Crystal record: Hf3NbCN3 (Pm-3m)

Hf3NbCN3 was built from Hf3ZrCN3 (Pm-3m; itself a constructed crystal) by replacing Zr by Nb.

Method
Structure relaxed by r2SCAN in our DFT code. Relaxed separately: PBEsol (our DFT code) and the machine-learned potential SevenNet-l3i5.

Computing times, on virtual CPUs of a shared AMD EPYC server
Method | k-points | One run
r2SCAN (our DFT code) | 9×9×9 | 34 s on 1 CPU
r2SCAN (VASP) | 9×9×9 | not given
PBEsol (our DFT code) | 9×9×9 | 24 s on 1 CPU
r2SCAN+SOC (our DFT code) | 9×9×9 | 57 s on 1 CPU
OFR2 (VASP) | 9×9×9 | not given
HSE06 (our DFT code) | 7×7×7 | 38 s on 4 CPUs
SevenNet-l3i5 | n/a | under 1 s on 1 CPU
PBEsol+DMFT (w2dynamics) | 14×14×14 | not given
One run is the wall time to compute the 8-atom cell from scratch, at fixed geometry with those k-points, plus any analysis of its bands, orbitals and charges, which differs between methods. DMFT's k-points and times are for primitive cells, which can have fewer atoms, and one run covers its bands and all the iterations of its loop.

The formation energy's elemental references include diamond-cubic C. The density of states is a broadened average over interpolated bands, and can be 20% or more from the value at the Fermi level itself.

Structure
The crystal is cubic (Pm-3m). Its primitive cell in extended XYZ format, in Å:
8
Lattice="4.5269 0 0 0 4.5269 0 0 0 4.5269" pbc="T T T"
C 2.263 2.263 2.263
N 2.263 0 0
N 0 2.263 0
N 0 0 2.263
Nb 0 0 0
Hf 0 2.263 2.263
Hf 2.263 0 2.263
Hf 2.263 2.263 0

Properties
Property | r2SCAN | PBEsol | SevenNet-l3i5
Formation energy (eV/atom) | −1.544 | −1.513 | −1.419
Volume per atom (Å³) | 11.60 | 11.38 | 11.68
Bulk modulus (GPa) | n/a | 285 | 271
Density of states at E_F (states/eV per atom) | 0.33 | 0.32 | n/a
Highest phonon at Γ (cm⁻¹) | n/a | 599 | 557

It has no band gap in r2SCAN, and the states at the Fermi level are mainly Hf d and Nb d. It has none in HSE06 either. Dynamical mean-field theory (PBEsol+DMFT in w2dynamics; U = 3.1 eV and J = 0.48 eV on Nb d; a static U of 6 eV on N p) describes the paramagnet at 600 K. Such results depend on U and J, and some true Mott insulators stay metals. The paramagnet is a Fermi liquid. It has a mass enhancement of 1.1 and no large unscreened d moment.

Stability
At 0 K, PBEsol finds an imaginary vibration in a supercell of 216 atoms, which may only come from too few k-points.